Relaxed structures from a DFT study of an O vacancy in a stack of amorphous Al2O3 between W(110) electrodes with 6.2 more O per nm²

They can include metastable forms and reference structures, such as a clean host or a free molecule. Learned potentials proposed many of the starting structures, and made any amorphous part.

A periodic cell (Al66O112W80), relaxed in r2SCAN:
258
Lattice="10.3903 0 0 -0.9665 10.9352 0 0.2203 -0.4904 27.9733" pbc="T T T"
W 0.518 2.84 0.038
W 0.161 5.739 0.008
W 5.206 6.941 0.033
W 7.806 8.902 0.002
W 5.037 9.6 0.012
W 3.158 2.228 0.117
W 5.651 4.157 0.086
W 2.656 7.639 0.072
W 8.96 10.049 2.146
W 4.61 0.46 2.196
W 1.957 1.148 2.206
W 9.653 1.867 2.165
W 7.043 2.501 2.197
W 4.345 3.215 2.236
W 1.688 3.925 2.182
W 9.428 4.601 2.165
W 6.78 5.24 2.191
W 1.452 6.647 2.198
W 9.201 7.32 2.18
W 6.541 7.981 2.171
W 1.222 9.365 2.177
W 6.285 10.704 2.16
W 4.112 5.946 2.255
W 3.877 8.672 2.258
W 0.732 0.138 4.425
W 8.479 0.817 4.426
W 0.493 2.871 4.437
W 8.216 3.56 4.44
W 0.24 5.605 4.432
W 7.986 6.286 4.42
W -0.001 8.351 4.426
W 7.739 9.023 4.409
W 5.08 9.701 4.436
W 5.805 1.499 4.451
W 3.153 2.173 4.457
W 5.583 4.23 4.465
W 2.906 4.918 4.456
W 5.332 6.954 4.46
W 2.654 7.66 4.466
W 2.415 10.388 4.472
W 9.2 7.326 6.629
W 6.523 7.995 6.635
W 6.296 10.758 6.63
W 4.613 0.484 6.735
W 1.95 1.153 6.75
W 9.676 1.868 6.687
W 7.048 2.539 6.681
W 4.352 3.204 6.697
W 1.676 3.896 6.668
W 9.436 4.599 6.691
W 6.783 5.255 6.745
W 4.112 5.951 6.71
W 1.457 6.623 6.668
W 3.852 8.686 6.71
W 1.231 9.39 6.721
W 8.955 10.088 6.672
W 7.796 9.087 8.749
W 3.144 2.201 8.846
W 2.825 4.867 8.847
W -0.066 8.312 8.773
W 5.26 9.724 8.785
W 8.449 0.969 8.896
W 5.739 1.535 8.91
W 5.607 4.139 8.891
W 0.139 5.705 8.901
W 7.978 6.434 8.89
W 5.327 7.097 8.9
W 2.563 7.665 8.942
W 0.732 0.2 9.044
W 0.484 2.848 9.001
W 8.223 3.661 9
W 2.387 10.286 9.124
O 4.438 5.231 10.142
O 6.785 0.437 10.245
O 1.784 6.002 10.189
O 9.281 9.469 10.212
O 2.137 3.44 10.281
O 4.202 1.157 10.441
O 10.018 1.362 10.443
O 10.074 4.196 10.351
O 6.751 6.625 10.433
O 2.002 -0.18 10.59
O 7.045 3.852 10.568
O 2.681 8.878 10.855
Al 4.397 8.38 10.989
Al 1.093 4.366 11.62
Al 6.921 -0.024 11.919
Al 4.284 5.335 11.872
Al 1.244 9.578 11.931
Al 8.788 9.618 11.925
O 8.62 -0.032 12.2
Al 4.065 1.085 12.232
Al 6.865 6.88 12.218
O 4.933 6.965 12.184
O 8.268 8.005 12.213
O 5.31 9.312 12.215
Al 9.78 1.539 12.312
Al 7.239 3.957 12.407
O 0.797 2.759 12.508
O 5.387 4.204 12.535
O 0.737 7.943 12.476
O 2.721 5.258 12.622
O 7.993 5.565 12.644
O 8.328 2.543 12.709
O 0.338 5.549 12.723
Al 9.473 6.758 12.788
O 5.751 0.872 12.923
O -0.277 10.309 12.859
O 2.421 10.514 12.951
O 3.502 2.517 13.154
Al 1.783 6.69 13.188
Al 5.005 8.235 13.665
O 3.232 8.035 13.832
Al 1.85 2.537 13.877
Al 4.929 3.401 14.093
O 6.451 7.266 14.087
O 9.863 1.169 14.189
O 6.787 3.644 14.298
Al 8.379 2.126 14.495
O 9.312 7.33 14.519
Al 2.494 9.518 14.462
Al 0.699 -0.116 14.718
Al 5.752 0.359 14.674
O 5.373 9.584 14.828
O 2.032 1.099 14.877
O 1.557 6.521 15.035
O 0.885 9.246 15.038
O 4.856 1.923 15.221
O 1.473 3.679 15.218
O 4.122 4.514 15.321
Al 7.73 7.34 15.29
O 7.173 1.162 15.44
O 8.96 3.472 15.523
Al 2.441 5.101 15.565
Al 0.292 7.681 15.584
O 3.298 10.581 15.622
Al 7.509 4.425 15.716
Al 3.338 1.114 16.076
Al 0.074 3.564 16.403
O 7.925 5.972 16.364
O 7.377 8.681 16.405
O -0.769 10.544 16.431
Al 5.681 9.147 16.537
Al 6.127 2.048 16.697
O 6.289 3.789 16.762
Al 4.63 4.282 17.137
O 4.501 8.027 17.132
O 0.207 5.119 17.242
O 9.806 7.79 17.154
O 2.854 5.241 17.311
Al 8.779 9.286 17.34
O 0.12 2.293 17.484
O 4.377 2.338 17.501
O 2.417 0.736 17.57
Al 0.514 0.706 17.937
O 5.382 10.229 17.924
Al 9.119 6.13 17.957
O 7.124 1.726 18.082
Al 3.793 6.759 18.131
O 5.208 5.628 18.201
O 2.434 8.287 18.392
O 8.268 10.542 18.457
Al 1.473 5.269 18.626
Al 3.902 9.36 18.608
O 8.223 4.586 18.679
Al 3.545 1.343 18.762
Al 7.657 0.248 18.921
O 7.856 6.97 19.108
Al 7.712 2.978 19.213
Al 6.654 5.418 19.272
O 0.236 6.441 19.299
Al 1.019 8.081 19.45
O 4.196 -0.097 19.607
O 2.926 6.076 19.578
O -0.037 9.396 19.644
O 6.1 3.629 19.748
O 0.973 1.101 19.755
O 0.935 4.094 19.834
O 4.584 8.281 19.915
O 3.336 2.59 19.966
O 8.487 1.666 20.067
Al 1.588 2.599 20.416
O 6.199 10.547 20.594
Al 3.369 7.234 20.819
Al 0.897 -0.307 20.851
Al -0.162 5.242 20.875
Al 7.889 7.18 20.896
Al 4.855 3.199 20.963
O 6.504 6.025 21.001
O 1.803 8.014 21.094
Al 5.53 9.039 21.291
Al 4.037 0.08 21.441
O 9.041 4.109 21.436
Al 8.347 0.671 21.477
O 9.483 6.827 21.543
O 3.957 4.558 21.791
O 9.822 -0.258 21.888
O 2.288 0.192 21.93
O 4.862 1.615 21.87
O 7.194 8.505 21.89
O 1.17 5.584 22.041
O 4.026 9.671 22.135
O 1.677 2.779 22.18
O 6.192 3.759 22.339
O 4.408 7.175 22.257
Al 5.417 5.554 22.385
Al 0.738 7.339 22.392
Al 2.346 4.401 22.523
Al 7.942 3.503 22.557
O 7.628 1.723 22.688
O -0.08 8.702 23.206
Al 8.516 9.194 23.157
Al 5.916 2.042 23.284
Al 1.556 1.347 23.405
Al 3.662 8.446 23.515
O 2.189 7.273 23.735
O 5.935 5.867 24.062
O 0.063 2.193 24.24
O 5.746 0.514 24.261
O 3.122 1.662 24.271
O 8.056 3.833 24.308
O 2.595 4.559 24.258
O 7.68 10.443 24.279
O 8.162 7.805 24.357
O 5.333 8.68 24.363
O 2.574 9.682 24.406
O 0.973 -0.053 24.475
O 5.304 3.15 24.631
O -0.085 5.369 24.66
Al 0.818 9.27 24.757
Al 4.104 0.324 24.908
Al 9.735 3.671 24.926
Al 1.6 6.052 24.933
Al 6.523 7.34 24.908
Al 6.002 10.309 24.854
Al 3.565 3.26 24.999
Al 9.852 0.685 25.193
Al 6.51 4.496 25.202
Al 9.225 6.726 25.386
O 0.424 7.61 25.57
O 7.672 5.849 25.865
O 8.587 1.586 26.175
O 5.151 4.891 26.523
O 6.865 -0.358 26.62
O 2.771 3.026 26.554
O 2.16 5.745 26.614
O 6.336 7.91 26.646
O 1.015 9.68 26.638
O 4.257 0.49 26.654
O 10.176 3.594 26.667
W 0.16 7.911 27.733
W 8.699 0.266 27.823
W 8.321 2.908 27.825
W 3.206 4.467 27.945
W 8.216 5.709 27.891
W 0.839 -0.223 27.964
W 5.941 1.002 27.96
W 2.648 9.757 27.962
